Relaxed crystal structures

Sm3WO6(BO3) (P63), relaxed in r2SCAN:
{"group": "P6_3", "cell": {"a": 8.611, "c": 5.461}, "sites": [["Sm", "6c", 0.0837, 0.3584, 0], ["W", "2b", "1/3", "2/3", 0.458], ["B", "2a", 0, 0, 0.3403], ["O", "6c", 0.0482, 0.1776, 0.349], ["O", "6c", 0.1367, 0.6202, 0.2293], ["O", "6c", 0.1993, 0.7302, 0.663]]}

Na3Sm2(BO3)3 (Amm2), relaxed in r2SCAN:
{"group": "Amm2", "cell": {"a": 5.078, "b": 11.115, "c": 6.966}, "sites": [["Sm", "4e", 0.5, 0.2109, 0], ["Na", "2a", 0, 0, 0.8827], ["Na", "2b", 0.5, 0, 0.6323], ["Na", "2a", 0, 0, 0.3171], ["B", "4d", 0, 0.2805, 0.176], ["B", "2b", 0.5, 0, 0.222], ["O", "4d", 0, 0.1676, 0.0961], ["O", "8f", 0.236, 0.3383, 0.2087], ["O", "2b", 0.5, 0, 0.0227], ["O", "4e", 0.5, 0.107, 0.3177]]}

Na3Sm2(BO3)3 (C2), relaxed in r2SCAN:
{"group": "C2", "cell": {"a": 11.109, "b": 6.967, "c": 5.081, "beta": 90.61}, "sites": [["Sm", "4c", 0.211, 0, 0.5012], ["Na", "2a", 0, 0.8821, 0], ["Na", "2b", 0, 0.6321, 0.5], ["Na", "2a", 0, 0.3169, 0], ["B", "4c", 0.2805, 0.1759, -0.0029], ["B", "2b", 0, 0.2222, 0.5], ["O", "4c", 0.1675, 0.0959, 0.9892], ["O", "4c", 0.338, 0.205, 0.2351], ["O", "4c", 0.3385, 0.2124, 0.7634], ["O", "2b", 0, 0.0228, 0.5], ["O", "4c", 0.1067, 0.3177, 0.4824]]}

Na3Sm2(BO3)3 (Cm), relaxed in r2SCAN:
{"group": "Cm", "cell": {"a": 13.075, "b": 10.192, "c": 6.533, "beta": 115.66}, "sites": [["Na", "2a", 0, 0, 0], ["Na", "2a", 0.1999, 0, 0.4607], ["Na", "2a", 0.4711, 0, 0.0576], ["Na", "2a", 0.7023, 0, 0.457], ["Na", "4b", 0.3275, 0.2552, 0.7152], ["Sm", "4b", 0.0382, 0.2553, 0.5582], ["Sm", "4b", 0.2498, 0.2413, 0.1351], ["B", "2a", 0.1997, 0, 0.8799], ["B", "2a", 0.4171, 0, 0.478], ["B", "2a", 0.69, 0, 0.8961], ["B", "2a", 0.9138, 0, 0.4193], ["B", "4b", 0.0319, 0.2517, 0.1226], ["O", "2a", 0.0057, 0, 0.3718], ["O", "2a", 0.2013, 0, 0.0925], ["O", "2a", 0.5178, 0, 0.4583], ["O", "2a", 0.6561, 0, 0.0664], ["O", "4b", 0.0369, 0.2212, 0.9234], ["O", "4b", 0.1319, 0.2533, 0.3224], ["O", "4b", 0.203, 0.1179, 0.7818], ["O", "4b", 0.2114, 0.3821, 0.815], ["O", "4b", 0.3697, 0.3824, 0.453], ["O", "4b", 0.3704, 0.1181, 0.4944], ["O", "4b", 0.4321, 0.2202, 0.1328]]}

Na3Sm2(BO3)3 (Ima2), relaxed in r2SCAN:
{"group": "Ima2", "cell": {"a": 10.168, "b": 11.086, "c": 6.985}, "sites": [["Sm", "8c", 0.0056, 0.2113, 0.998], ["Na", "4b", 0.25, 0.0281, 0.3111], ["Na", "4b", 0.25, 0.995, 0.88], ["Na", "4a", 0, 0, 0.6285], ["B", "4a", 0, 0, 0.2207], ["B", "4b", 0.25, 0.29, 0.1687], ["B", "4b", 0.25, 0.7291, 0.1817], ["O", "4a", 0, 0, 0.0218], ["O", "8c", 0.0234, 0.1056, 0.3155], ["O", "4b", 0.25, 0.1807, 0.0748], ["O", "4b", 0.25, 0.8445, 0.1122], ["O", "8c", 0.1319, 0.3449, 0.2068], ["O", "8c", 0.1319, 0.6693, 0.2107]]}

Na3Sm2(BO3)3 (Ima2), relaxed in PBEsol:
{"group": "Ima2", "cell": {"a": 10.139, "b": 11.092, "c": 6.952}, "sites": [["Sm", "8c", 0.0054, 0.211, 0.998], ["Na", "4b", 0.25, 0.0271, 0.3124], ["Na", "4b", 0.25, 0.9952, 0.88], ["Na", "4a", 0, 0, 0.6295], ["B", "4a", 0, 0, 0.2194], ["B", "4b", 0.25, 0.2884, 0.1686], ["B", "4b", 0.25, 0.73, 0.1817], ["O", "4a", 0, 0, 0.0189], ["O", "8c", 0.0222, 0.1064, 0.3149], ["O", "4b", 0.25, 0.1791, 0.0736], ["O", "4b", 0.25, 0.8453, 0.1104], ["O", "8c", 0.131, 0.3435, 0.2065], ["O", "8c", 0.1311, 0.6703, 0.2111]]}

Na3Sm2(BO3)3 (Ama2), relaxed in r2SCAN:
{"group": "Ama2", "cell": {"a": 10.164, "b": 11.092, "c": 6.968}, "sites": [["Sm", "8c", 0.0035, 0.2111, 0.998], ["Na", "4b", 0.25, 0.0296, 0.3194], ["Na", "4b", 0.25, 0.0017, 0.8834], ["Na", "4a", 0, 0, 0.6299], ["B", "4a", 0, 0, 0.2211], ["B", "4b", 0.25, 0.2884, 0.1699], ["B", "4b", 0.25, 0.7275, 0.1797], ["O", "4a", 0, 0, 0.0216], ["O", "8c", 0.0204, 0.106, 0.3161], ["O", "4b", 0.25, 0.179, 0.0772], ["O", "4b", 0.25, 0.8434, 0.1119], ["O", "8c", 0.1318, 0.343, 0.2101], ["O", "8c", 0.1322, 0.6671, 0.2052]]}

Na2Sm3O(BO3)3 (Cm), relaxed in r2SCAN:
{"group": "Cm", "cell": {"a": 8.068, "b": 16.278, "c": 3.65, "beta": 103.18}, "sites": [["Sm", "2a", 0, 0, 0], ["Sm", "4b", 0.1309, 0.3802, 0.321], ["Na", "4b", 0.2504, 0.1778, 0.6539], ["B", "2a", 0.3705, 0, 0.6907], ["B", "4b", 0.9572, 0.189, 0.0677], ["O", "2a", 0.8066, 0, 0.4032], ["O", "4b", 0.4636, 0.0727, 0.7357], ["O", "2a", 0.1983, 0, 0.6089], ["O", "4b", 0.0881, 0.1371, 0.0669], ["O", "4b", 0.9745, 0.2638, 0.2402], ["O", "4b", 0.7908, 0.1617, 0.8955]]}

Na2Sm3O(BO3)3 (P1), relaxed in r2SCAN:
{"group": "P1", "cell": {"a": 8.997, "b": 9.196, "c": 3.649, "alpha": 98.31, "beta": 93.96, "gamma": 127.12}, "sites": [["Sm", "1a", 0.99, 0.01, 0], ["Sm", "1a", 0.7575, 0.5109, 0.2971], ["Sm", "1a", 0.516, 0.7514, 0.3283], ["Na", "1a", 0.0809, 0.4366, 0.708], ["Na", "1a", 0.4089, 0.0752, 0.6038], ["B", "1a", 0.3721, 0.3758, 0.6832], ["B", "1a", 0.7655, 0.1484, 0.0737], ["B", "1a", 0.1456, 0.768, 0.0297], ["O", "1a", 0.8111, 0.8033, 0.3941], ["O", "1a", 0.3906, 0.5394, 0.7266], ["O", "1a", 0.5395, 0.3977, 0.7181], ["O", "1a", 0.1988, 0.2046, 0.6143], ["O", "1a", 0.9569, 0.2504, 0.1162], ["O", "1a", 0.1954, 0.9372, 0.0131], ["O", "1a", 0.6711, 0.2144, 0.1763], ["O", "1a", 0.264, 0.7442, 0.217], ["O", "1a", 0.6618, 0.9524, 0.919], ["O", "1a", 0.958, 0.604, 0.8619]]}

BaSmO(BO3) (P-6m2), relaxed in PBEsol:
{"group": "P-6m2", "cell": {"a": 5.098, "c": 4.533}, "sites": [["Sm", "1a", 0, 0, 0], ["Ba", "1f", "2/3", "1/3", 0.5], ["B", "1c", "1/3", "2/3", 0], ["O", "1b", 0, 0, 0.5], ["O", "3j", 0.4887, 0.5113, 0]]}

BaSmO(BO3) (P-6m2), relaxed in r2SCAN:
{"group": "P-6m2", "cell": {"a": 5.135, "c": 4.56}, "sites": [["Sm", "1a", 0, 0, 0], ["Ba", "1f", "2/3", "1/3", 0.5], ["B", "1c", "1/3", "2/3", 0], ["O", "1b", 0, 0, 0.5], ["O", "3j", 0.4871, 0.5129, 0]]}

SrSmO(BO3) (P-6m2), relaxed in r2SCAN:
{"group": "P-6m2", "cell": {"a": 5.063, "c": 4.445}, "sites": [["Sm", "1a", 0, 0, 0], ["Sr", "1f", "2/3", "1/3", 0.5], ["B", "1c", "1/3", "2/3", 0], ["O", "1b", 0, 0, 0.5], ["O", "3j", 0.4894, 0.5106, 0]]}

SrSmO(BO3) (Amm2), relaxed in PBEsol:
{"group": "Amm2", "cell": {"a": 4.337, "b": 5.128, "c": 8.714}, "sites": [["Sr", "2a", 0, 0, 0], ["Sm", "2b", 0.5, 0, 0.3297], ["B", "2b", 0.5, 0, 0.6588], ["O", "2a", 0, 0, 0.2875], ["O", "2b", 0.5, 0, 0.8158], ["O", "4e", 0.5, 0.2308, 0.5776]]}

PbSmO(BO3) (Amm2), relaxed in PBEsol:
{"group": "Amm2", "cell": {"a": 4.351, "b": 5.106, "c": 8.884}, "sites": [["Pb", "2a", 0, 0, 0.02], ["Sm", "2b", 0.5, 0, 0.3362], ["B", "2b", 0.5, 0, 0.6623], ["O", "2a", 0, 0, 0.2784], ["O", "2b", 0.5, 0, 0.8146], ["O", "4e", 0.5, 0.2308, 0.5801]]}

SrSmO(BO3) (R32), relaxed in r2SCAN:
{"group": "R32", "cell": {"a": 8.871, "c": 12.891}, "sites": [["Sr", "9d", 0.7034, 0, 0], ["Sm", "9e", 0.3291, 0, 0.5], ["B", "3b", 0, 0, 0.5], ["B", "6c", 0, 0, 0.1933], ["O", "9d", 0.2662, 0, 0], ["O", "9e", 0.8453, 0, 0.5], ["O", "18f", 0.0031, 0.8469, 0.1919]]}

SrSmO(BO3) (R32), relaxed in PBEsol:
{"group": "R32", "cell": {"a": 8.821, "c": 12.815}, "sites": [["Sr", "9d", 0.7046, 0, 0], ["Sm", "9e", 0.3285, 0, 0.5], ["B", "3b", 0, 0, 0.5], ["B", "6c", 0, 0, 0.1936], ["O", "9d", 0.2645, 0, 0], ["O", "9e", 0.844, 0, 0.5], ["O", "18f", 0.0034, 0.8457, 0.1923]]}

SmSiBO5 (P31), relaxed in r2SCAN:
{"group": "P3_1", "cell": {"a": 6.771, "c": 6.578}, "sites": [["Sm", "3a", 0.4182, 0.4188, 0.6667], ["Si", "3a", 0.4198, 0.4214, 0.169], ["B", "3a", 0.9, 0.8828, 0.6352], ["O", "3a", 0.3545, 0.197, 0.0246], ["O", "3a", 0.193, 0.3336, 0.318], ["O", "3a", 0.613, 0.4768, 0.3347], ["O", "3a", 0.4593, 0.6078, -0.0003], ["O", "3a", 0.0711, 0.0563, 0.7636]]}
